Relaxed structures: P-6m2 GaSe(0001) on P-3m1 Er2O2Se(0001)

7 cells of GaSe(0001) on 7 of Er2O2Se(0001), with [5-1-40] along [5-4-10]; the film is strained by +0.2% and +0.2% in the plane and +0.1% along its normal. The learned potential PET-MAD placed the film on the substrate, for up to three pairs of terminations. DFT then relaxed up to 6 Å on each side of the interface, with the rest of the substrate held and the rest of the film rigid, and the same atoms of each slab alone.

The interface (42 Er, 56 Ga, 42 O and 77 Se atoms), relaxed in r2SCAN+rVV10:
217
Lattice="-1.8836 9.7874 0 -7.5344 -6.5249 0 0 0 64" pbc="T T F"
O -7.534 -4.35 6.712
O -5.651 -1.088 6.712
O -1.884 -1.088 6.712
O -7.534 2.175 6.712
O -3.767 2.175 6.712
O -5.651 5.437 6.712
O -1.884 5.437 6.712
Er -7.536 -2.176 7.296
Er -3.768 -2.176 7.296
Er -5.652 1.087 7.296
Er -1.885 1.087 7.296
Er -7.536 4.349 7.296
Er -3.768 4.349 7.296
Er -1.885 7.612 7.296
Se -5.651 -3.26 9.301
Se -7.535 0.002 9.301
Se -3.767 0.002 9.301
Se 0 0.002 9.301
Se -5.651 3.264 9.301
Se -1.884 3.264 9.301
Se -3.767 6.527 9.301
Er -7.538 -4.351 11.304
Er -5.654 -1.089 11.304
Er -1.887 -1.089 11.304
Er -7.538 2.174 11.304
Er -3.771 2.174 11.304
Er -5.654 5.436 11.304
Er -1.887 5.436 11.304
O -7.534 -2.175 11.895
O -3.767 -2.175 11.895
O -5.651 1.088 11.895
O -1.884 1.088 11.895
O -7.534 4.35 11.895
O -3.767 4.35 11.895
O -1.884 7.612 11.895
O -7.534 -4.35 13.579
O -5.651 -1.087 13.579
O -1.884 -1.087 13.579
O -7.534 2.175 13.579
O -3.767 2.175 13.579
O -5.651 5.438 13.579
O -1.884 5.438 13.579
Er -7.534 -2.175 14.136
Er -3.767 -2.175 14.136
Er -5.651 1.088 14.136
Er -1.884 1.088 14.136
Er -7.534 4.35 14.136
Er -3.767 4.35 14.136
Er -1.884 7.612 14.136
Se -5.651 -3.263 16.093
Se -7.534 0 16.093
Se -3.767 0 16.093
Se 0 0 16.093
Se -5.651 3.263 16.093
Se -1.884 3.263 16.093
Se -3.767 6.525 16.093
Er -7.534 -4.35 18.05
Er -5.651 -1.087 18.05
Er -1.884 -1.087 18.05
Er -7.534 2.175 18.05
Er -3.767 2.175 18.05
Er -5.651 5.438 18.05
Er -1.884 5.438 18.05
O -7.534 -2.175 18.607
O -3.767 -2.175 18.607
O -5.651 1.088 18.607
O -1.884 1.088 18.607
O -7.534 4.35 18.607
O -3.767 4.35 18.607
O -1.884 7.612 18.607
O -7.534 -4.35 20.291
O -5.651 -1.087 20.291
O -1.884 -1.087 20.291
O -7.534 2.175 20.291
O -3.767 2.175 20.291
O -5.651 5.438 20.291
O -1.884 5.438 20.291
Er -7.534 -2.175 20.849
Er -1.885 1.087 20.85
Er -3.767 4.351 20.849
Er -1.883 7.612 20.849
Er -3.767 -2.174 20.85
Er -5.65 1.087 20.85
Er -7.535 4.35 20.85
Se -5.647 -3.257 22.81
Se -7.533 -0.005 22.809
Se -3.768 -0.001 22.819
Se -0.007 0.001 22.806
Se -5.646 3.26 22.806
Se -1.886 3.263 22.809
Se -3.767 6.529 22.811
Er -7.539 2.169 24.745
Er -7.536 -4.342 24.753
Er -5.65 -1.095 24.795
Er -1.886 -1.079 24.79
Er -3.773 2.174 24.78
Er -5.639 5.438 24.762
Er -1.884 5.436 24.762
O -7.535 -2.172 25.334
O -3.754 -2.182 25.344
O -5.671 1.075 25.331
O -1.882 1.112 25.335
O -7.524 4.349 25.294
O -3.758 4.339 25.331
O -1.897 7.617 25.323
Se -5.393 -1.707 28.39
Se -1.877 -0.338 28.396
Se -8.328 0.609 28.416
Se -4.824 2.029 28.406
Se -1.349 3.409 28.405
Se -7.811 4.342 28.45
Se -4.31 5.744 28.405
Ga -4.033 -0.009 29.548
Ga -4.571 -3.722 29.567
Ga -7.531 -1.41 29.565
Ga -0.552 1.389 29.572
Ga -6.985 2.317 29.576
Ga -3.493 3.728 29.568
Ga -2.956 7.446 29.564
Ga -4.572 -3.729 32.001
Ga -7.532 -1.408 31.997
Ga -4.034 -0.007 31.992
Ga -0.543 1.39 32.003
Ga -6.989 2.321 32.006
Ga -3.495 3.726 31.999
Ga -2.956 7.448 31.998
Se -5.38 -1.716 33.151
Se -1.882 -0.318 33.151
Se -8.34 0.615 33.151
Se -4.842 2.013 33.151
Se -1.343 3.411 33.151
Se -7.801 4.343 33.151
Se -4.303 5.741 33.151
Se -4.573 -3.734 36.429
Se -7.533 -1.404 36.429
Se -4.035 -0.006 36.429
Se -0.537 1.392 36.429
Se -6.995 2.325 36.429
Se -3.497 3.723 36.429
Se -2.958 7.451 36.429
Ga -6.726 -3.424 37.583
Ga -3.228 -2.025 37.583
Ga -6.188 0.305 37.583
Ga -2.689 1.703 37.583
Ga -9.147 2.635 37.583
Ga -5.649 4.034 37.583
Ga -2.151 5.432 37.583
Ga -6.724 -3.424 40.016
Ga -3.226 -2.026 40.016
Ga -6.185 0.304 40.016
Ga -2.687 1.703 40.016
Ga -9.145 2.635 40.016
Ga -5.647 4.033 40.016
Ga -2.149 5.431 40.016
Se -4.572 -3.735 41.17
Se -7.532 -1.405 41.17
Se -4.033 -0.006 41.17
Se -0.535 1.392 41.17
Se -6.993 2.324 41.17
Se -3.495 3.722 41.17
Se -2.957 7.451 41.17
Se -5.382 -1.715 44.447
Se -1.884 -0.317 44.447
Se -8.342 0.615 44.447
Se -4.844 2.013 44.447
Se -1.345 3.412 44.447
Se -7.804 4.344 44.447
Se -4.306 5.742 44.447
Ga -4.574 -3.735 45.601
Ga -7.535 -1.404 45.601
Ga -4.036 -0.006 45.601
Ga -0.538 1.392 45.601
Ga -6.996 2.324 45.601
Ga -3.498 3.722 45.601
Ga -2.96 7.451 45.601
Ga -4.572 -3.735 48.034
Ga -7.532 -1.405 48.034
Ga -4.034 -0.007 48.034
Ga -0.536 1.391 48.034
Ga -6.994 2.324 48.034
Ga -3.496 3.722 48.034
Ga -2.957 7.45 48.034
Se -5.38 -1.716 49.19
Se -1.882 -0.318 49.19
Se -8.34 0.615 49.19
Se -4.842 2.013 49.19
Se -1.343 3.411 49.19
Se -7.801 4.343 49.19
Se -4.303 5.741 49.19
Se -4.573 -3.734 52.468
Se -7.533 -1.404 52.468
Se -4.035 -0.006 52.468
Se -0.537 1.392 52.468
Se -6.995 2.325 52.468
Se -3.497 3.723 52.468
Se -2.958 7.451 52.468
Ga -6.725 -3.423 53.624
Ga -3.227 -2.025 53.624
Ga -6.187 0.306 53.624
Ga -2.689 1.704 53.624
Ga -9.147 2.636 53.624
Ga -5.649 4.034 53.624
Ga -2.15 5.433 53.624
Ga -6.723 -3.425 56.065
Ga -3.225 -2.027 56.065
Ga -6.185 0.304 56.065
Ga -2.687 1.702 56.065
Ga -9.145 2.634 56.065
Ga -5.647 4.032 56.065
Ga -2.149 5.43 56.065
Se -4.571 -3.734 57.223
Se -7.531 -1.404 57.223
Se -4.033 -0.006 57.223
Se -0.535 1.392 57.223
Se -6.993 2.324 57.223
Se -3.495 3.723 57.223
Se -2.957 7.451 57.223

The strained slab of P-6m2 GaSe(0001) alone (56 Ga and 56 Se atoms), relaxed in r2SCAN+rVV10:
112
Lattice="-1.8836 9.7874 0 -7.5344 -6.5249 0 0 0 43.2" pbc="T T F"
Se -5.377 -1.715 7.189
Se -1.879 -0.316 7.189
Se -8.337 0.615 7.188
Se -4.839 2.014 7.188
Se -1.341 3.412 7.188
Se -7.799 4.344 7.188
Se -4.301 5.742 7.188
Ga -4.571 -3.736 8.345
Ga -7.531 -1.406 8.345
Ga -4.033 -0.007 8.346
Ga -0.536 1.39 8.344
Ga -6.993 2.323 8.345
Ga -3.494 3.722 8.345
Ga -2.956 7.45 8.346
Ga -4.567 -3.737 10.784
Ga -7.527 -1.406 10.784
Ga -4.029 -0.008 10.785
Ga -0.531 1.39 10.784
Ga -6.989 2.323 10.784
Ga -3.491 3.72 10.784
Ga -2.953 7.449 10.785
Se -5.374 -1.716 11.94
Se -1.876 -0.318 11.94
Se -8.334 0.615 11.94
Se -4.836 2.013 11.94
Se -1.338 3.411 11.94
Se -7.796 4.343 11.94
Se -4.298 5.741 11.94
Se -4.567 -3.734 15.218
Se -7.527 -1.404 15.218
Se -4.029 -0.006 15.218
Se -0.531 1.392 15.218
Se -6.989 2.325 15.218
Se -3.491 3.723 15.218
Se -2.953 7.451 15.218
Ga -6.72 -3.424 16.372
Ga -3.222 -2.025 16.372
Ga -6.182 0.305 16.372
Ga -2.684 1.703 16.372
Ga -9.142 2.635 16.372
Ga -5.644 4.034 16.372
Ga -2.146 5.432 16.372
Ga -6.718 -3.424 18.805
Ga -3.22 -2.026 18.805
Ga -6.18 0.304 18.805
Ga -2.682 1.703 18.805
Ga -9.14 2.635 18.805
Ga -5.642 4.033 18.805
Ga -2.144 5.431 18.805
Se -4.566 -3.735 19.96
Se -7.526 -1.405 19.96
Se -4.028 -0.006 19.96
Se -0.53 1.392 19.96
Se -6.988 2.324 19.96
Se -3.49 3.722 19.96
Se -2.951 7.451 19.96
Se -5.376 -1.715 23.236
Se -1.878 -0.317 23.236
Se -8.336 0.615 23.236
Se -4.838 2.013 23.236
Se -1.34 3.412 23.236
Se -7.798 4.344 23.236
Se -4.3 5.742 23.236
Ga -4.569 -3.735 24.39
Ga -7.529 -1.404 24.39
Ga -4.031 -0.006 24.39
Ga -0.533 1.392 24.39
Ga -6.991 2.324 24.39
Ga -3.493 3.722 24.39
Ga -2.954 7.451 24.39
Ga -4.566 -3.735 26.824
Ga -7.526 -1.405 26.824
Ga -4.028 -0.007 26.824
Ga -0.53 1.391 26.824
Ga -6.988 2.324 26.824
Ga -3.49 3.722 26.824
Ga -2.952 7.45 26.824
Se -5.374 -1.716 27.979
Se -1.876 -0.318 27.979
Se -8.334 0.615 27.979
Se -4.836 2.013 27.979
Se -1.338 3.411 27.979
Se -7.796 4.343 27.979
Se -4.298 5.741 27.979
Se -4.567 -3.734 31.257
Se -7.527 -1.404 31.257
Se -4.029 -0.006 31.257
Se -0.531 1.392 31.257
Se -6.989 2.325 31.257
Se -3.491 3.723 31.257
Se -2.953 7.451 31.257
Ga -6.719 -3.423 32.413
Ga -3.221 -2.025 32.413
Ga -6.181 0.306 32.413
Ga -2.683 1.704 32.413
Ga -9.141 2.636 32.413
Ga -5.643 4.034 32.413
Ga -2.145 5.433 32.413
Ga -6.718 -3.425 34.854
Ga -3.22 -2.027 34.854
Ga -6.18 0.304 34.854
Ga -2.682 1.702 34.854
Ga -9.14 2.634 34.854
Ga -5.642 4.032 34.854
Ga -2.143 5.43 34.854
Se -4.566 -3.735 36.013
Se -7.526 -1.404 36.013
Se -4.027 -0.006 36.013
Se -0.529 1.392 36.013
Se -6.987 2.324 36.013
Se -3.489 3.723 36.013
Se -2.951 7.451 36.013

The interface (42 Er, 56 Ga, 42 O and 77 Se atoms), relaxed in r2SCAN+rVV10:
217
Lattice="-1.8836 9.7874 0 -7.5344 -6.5249 0 0 0 64" pbc="T T F"
O -7.534 -4.35 6.711
O -5.651 -1.088 6.711
O -1.884 -1.088 6.711
O -7.534 2.175 6.711
O -3.767 2.175 6.711
O -5.651 5.437 6.711
O -1.884 5.437 6.711
Er -7.536 -2.176 7.295
Er -3.768 -2.176 7.295
Er -5.652 1.087 7.295
Er -1.885 1.087 7.295
Er -7.536 4.349 7.295
Er -3.768 4.349 7.295
Er -1.885 7.612 7.295
Se -5.651 -3.26 9.3
Se -7.535 0.002 9.3
Se -3.767 0.002 9.3
Se 0 0.002 9.3
Se -5.651 3.264 9.3
Se -1.884 3.264 9.3
Se -3.767 6.527 9.3
Er -7.538 -4.351 11.303
Er -5.654 -1.089 11.303
Er -1.887 -1.089 11.303
Er -7.538 2.174 11.303
Er -3.771 2.174 11.303
Er -5.654 5.436 11.303
Er -1.887 5.436 11.303
O -7.534 -2.175 11.894
O -3.767 -2.175 11.894
O -5.651 1.088 11.894
O -1.884 1.088 11.894
O -7.534 4.35 11.894
O -3.767 4.35 11.894
O -1.884 7.612 11.894
O -7.534 -4.35 13.578
O -5.651 -1.087 13.578
O -1.884 -1.087 13.578
O -7.534 2.175 13.578
O -3.767 2.175 13.578
O -5.651 5.438 13.578
O -1.884 5.438 13.578
Er -7.534 -2.175 14.135
Er -3.767 -2.175 14.135
Er -5.651 1.088 14.135
Er -1.884 1.088 14.135
Er -7.534 4.35 14.135
Er -3.767 4.35 14.135
Er -1.884 7.612 14.135
Se -5.651 -3.263 16.092
Se -7.534 0 16.092
Se -3.767 0 16.092
Se 0 0 16.092
Se -5.651 3.263 16.092
Se -1.884 3.263 16.092
Se -3.767 6.525 16.092
Er -7.534 -4.35 18.049
Er -5.651 -1.087 18.049
Er -1.884 -1.087 18.049
Er -7.534 2.175 18.049
Er -3.767 2.175 18.049
Er -5.651 5.438 18.049
Er -1.884 5.438 18.049
O -7.534 -2.175 18.606
O -3.767 -2.175 18.606
O -5.651 1.088 18.606
O -1.884 1.088 18.606
O -7.534 4.35 18.606
O -3.767 4.35 18.606
O -1.884 7.612 18.606
O -7.534 -4.35 20.29
O -5.651 -1.087 20.29
O -1.884 -1.087 20.29
O -7.534 2.175 20.29
O -3.767 2.175 20.29
O -5.651 5.438 20.29
O -1.884 5.438 20.29
Er -7.535 -2.175 20.849
Er -3.767 -2.175 20.849
Er -5.651 1.087 20.849
Er -1.883 1.089 20.849
Er -7.534 4.35 20.848
Er -3.766 4.35 20.849
Er -1.884 7.612 20.848
Se -7.532 -6.523 22.809
Se -5.655 -3.265 22.808
Se -7.541 0.001 22.811
Se -3.764 0.005 22.806
Se -5.648 3.262 22.811
Se -1.882 3.266 22.819
Se -3.765 6.518 22.812
Er -5.656 -1.079 24.748
Er -7.529 -4.345 24.779
Er -1.879 -1.091 24.752
Er -7.536 2.178 24.762
Er -3.758 2.175 24.78
Er -5.656 5.427 24.765
Er -1.889 5.439 24.802
O -7.535 -2.155 25.334
O -3.781 -2.181 25.295
O -5.639 1.103 25.318
O -1.861 1.072 25.327
O -7.543 4.347 25.334
O -3.776 4.342 25.345
O -1.884 7.612 25.335
Se -6.929 -3.401 28.402
Se -3.426 -1.974 28.446
Se -6.402 0.337 28.42
Se -2.921 1.755 28.405
Se -5.859 4.084 28.401
Se -2.348 5.481 28.385
Se -1.818 9.211 28.406
Ga -1.553 3.459 29.549
Ga -5.596 -1.678 29.576
Ga -2.083 -0.258 29.573
Ga -8.553 0.659 29.563
Ga -5.058 2.063 29.567
Ga -8.007 4.385 29.569
Ga -4.501 5.778 29.564
Ga -5.59 -1.674 32.006
Ga -2.086 -0.265 32.003
Ga -8.551 0.662 31.997
Ga -5.054 2.059 32
Ga -1.551 3.458 31.992
Ga -8.007 4.387 31.998
Ga -4.506 5.783 31.999
Se -6.933 -3.379 33.151
Se -3.435 -1.981 33.151
Se -6.395 0.35 33.151
Se -2.897 1.748 33.151
Se -5.857 4.078 33.151
Se -2.359 5.476 33.151
Se -1.821 9.205 33.151
Se -4.784 -3.689 36.428
Se -7.744 -1.359 36.428
Se -4.246 0.039 36.428
Se -0.748 1.437 36.428
Se -7.205 2.369 36.428
Se -3.707 3.768 36.428
Se -3.169 7.496 36.428
Ga -6.936 -3.379 37.582
Ga -3.438 -1.98 37.582
Ga -6.398 0.35 37.582
Ga -2.9 1.748 37.582
Ga -5.86 4.079 37.582
Ga -2.362 5.477 37.582
Ga -1.824 9.205 37.582
Ga -6.934 -3.379 40.015
Ga -3.436 -1.981 40.015
Ga -6.396 0.349 40.015
Ga -2.897 1.748 40.015
Ga -5.857 4.078 40.015
Ga -2.359 5.476 40.015
Ga -1.821 9.205 40.015
Se -4.782 -3.69 41.171
Se -7.742 -1.36 41.171
Se -4.244 0.039 41.171
Se -0.746 1.437 41.171
Se -7.204 2.369 41.171
Se -3.705 3.767 41.171
Se -3.167 7.496 41.171
Se -6.935 -3.378 44.449
Se -3.437 -1.98 44.449
Se -6.397 0.35 44.449
Se -2.898 1.749 44.449
Se -5.858 4.079 44.449
Se -2.36 5.477 44.449
Se -1.822 9.206 44.449
Ga -5.589 -1.669 45.602
Ga -2.091 -0.271 45.602
Ga -8.549 0.661 45.602
Ga -5.051 2.059 45.602
Ga -1.553 3.458 45.602
Ga -8.011 4.39 45.602
Ga -4.513 5.788 45.602
Ga -5.587 -1.67 48.035
Ga -2.089 -0.272 48.035
Ga -8.547 0.66 48.035
Ga -5.049 2.059 48.035
Ga -1.551 3.457 48.035
Ga -8.009 4.389 48.035
Ga -4.511 5.787 48.035
Se -6.933 -3.379 49.19
Se -3.435 -1.981 49.19
Se -6.395 0.35 49.19
Se -2.897 1.748 49.19
Se -5.857 4.078 49.19
Se -2.359 5.476 49.19
Se -1.821 9.205 49.19
Se -4.784 -3.689 52.466
Se -7.744 -1.359 52.466
Se -4.246 0.039 52.466
Se -0.748 1.437 52.466
Se -7.205 2.369 52.466
Se -3.707 3.768 52.466
Se -3.169 7.496 52.466
Ga -6.936 -3.378 53.622
Ga -3.438 -1.98 53.622
Ga -6.397 0.351 53.622
Ga -2.899 1.749 53.622
Ga -5.859 4.079 53.622
Ga -2.361 5.477 53.622
Ga -1.823 9.206 53.622
Ga -6.935 -3.38 56.063
Ga -3.437 -1.982 56.063
Ga -6.397 0.348 56.063
Ga -2.899 1.746 56.063
Ga -5.859 4.077 56.063
Ga -2.361 5.475 56.063
Ga -1.823 9.204 56.063
Se -4.783 -3.69 57.222
Se -7.743 -1.359 57.222
Se -4.245 0.039 57.222
Se -0.747 1.437 57.222
Se -7.205 2.369 57.222
Se -3.707 3.767 57.222
Se -3.168 7.496 57.222

The strained slab of P-6m2 GaSe(0001) alone (56 Ga and 56 Se atoms), relaxed in r2SCAN+rVV10:
112
Lattice="-1.8836 9.7874 0 -7.5344 -6.5249 0 0 0 43.2" pbc="T T F"
Se -6.934 -3.378 7.189
Se -3.435 -1.98 7.189
Se -6.395 0.351 7.19
Se -2.897 1.749 7.189
Se -5.858 4.079 7.189
Se -2.359 5.477 7.189
Se -1.822 9.206 7.189
Ga -5.589 -1.671 8.345
Ga -2.091 -0.272 8.346
Ga -8.549 0.66 8.346
Ga -5.051 2.058 8.346
Ga -1.552 3.456 8.346
Ga -8.011 4.388 8.346
Ga -4.512 5.786 8.346
Ga -5.585 -1.671 10.784
Ga -2.087 -0.273 10.785
Ga -8.545 0.659 10.784
Ga -5.047 2.057 10.784
Ga -1.549 3.456 10.785
Ga -8.007 4.388 10.784
Ga -4.509 5.786 10.785
Se -6.93 -3.379 11.941
Se -3.432 -1.981 11.941
Se -6.392 0.35 11.941
Se -2.894 1.748 11.941
Se -5.854 4.078 11.941
Se -2.356 5.476 11.941
Se -1.818 9.205 11.941
Se -4.781 -3.689 15.217
Se -7.741 -1.359 15.217
Se -4.242 0.039 15.217
Se -0.744 1.437 15.217
Se -7.202 2.369 15.217
Se -3.704 3.768 15.217
Se -3.166 7.496 15.217
Ga -6.933 -3.379 16.371
Ga -3.435 -1.98 16.371
Ga -6.395 0.35 16.371
Ga -2.897 1.748 16.371
Ga -5.857 4.079 16.371
Ga -2.359 5.477 16.371
Ga -1.821 9.205 16.371
Ga -6.931 -3.379 18.805
Ga -3.432 -1.981 18.805
Ga -6.392 0.349 18.805
Ga -2.894 1.748 18.805
Ga -5.854 4.078 18.805
Ga -2.356 5.476 18.805
Ga -1.818 9.205 18.805
Se -4.779 -3.69 19.96
Se -7.739 -1.36 19.96
Se -4.24 0.039 19.96
Se -0.742 1.437 19.96
Se -7.2 2.369 19.96
Se -3.702 3.767 19.96
Se -3.164 7.496 19.96
Se -6.932 -3.378 23.238
Se -3.434 -1.98 23.238
Se -6.393 0.35 23.238
Se -2.895 1.749 23.238
Se -5.855 4.079 23.238
Se -2.357 5.477 23.238
Se -1.819 9.206 23.238
Ga -5.586 -1.669 24.392
Ga -2.088 -0.271 24.392
Ga -8.546 0.661 24.392
Ga -5.048 2.059 24.392
Ga -1.55 3.458 24.392
Ga -8.008 4.39 24.392
Ga -4.51 5.788 24.392
Ga -5.584 -1.67 26.825
Ga -2.086 -0.272 26.825
Ga -8.544 0.66 26.825
Ga -5.046 2.059 26.825
Ga -1.548 3.457 26.825
Ga -8.006 4.389 26.825
Ga -4.508 5.787 26.825
Se -6.93 -3.379 27.98
Se -3.432 -1.981 27.98
Se -6.392 0.35 27.98
Se -2.894 1.748 27.98
Se -5.854 4.078 27.98
Se -2.356 5.476 27.98
Se -1.818 9.205 27.98
Se -4.781 -3.689 31.256
Se -7.741 -1.359 31.256
Se -4.242 0.039 31.256
Se -0.744 1.437 31.256
Se -7.202 2.369 31.256
Se -3.704 3.768 31.256
Se -3.166 7.496 31.256
Ga -6.933 -3.378 32.411
Ga -3.434 -1.98 32.411
Ga -6.394 0.351 32.411
Ga -2.896 1.749 32.411
Ga -5.856 4.079 32.411
Ga -2.358 5.477 32.411
Ga -1.82 9.206 32.411
Ga -6.932 -3.38 34.852
Ga -3.434 -1.982 34.852
Ga -6.394 0.348 34.852
Ga -2.896 1.746 34.852
Ga -5.856 4.077 34.852
Ga -2.358 5.475 34.852
Ga -1.819 9.204 34.852
Se -4.78 -3.69 36.011
Se -7.74 -1.359 36.011
Se -4.242 0.039 36.011
Se -0.744 1.437 36.011
Se -7.202 2.369 36.011
Se -3.704 3.767 36.011
Se -3.165 7.496 36.011
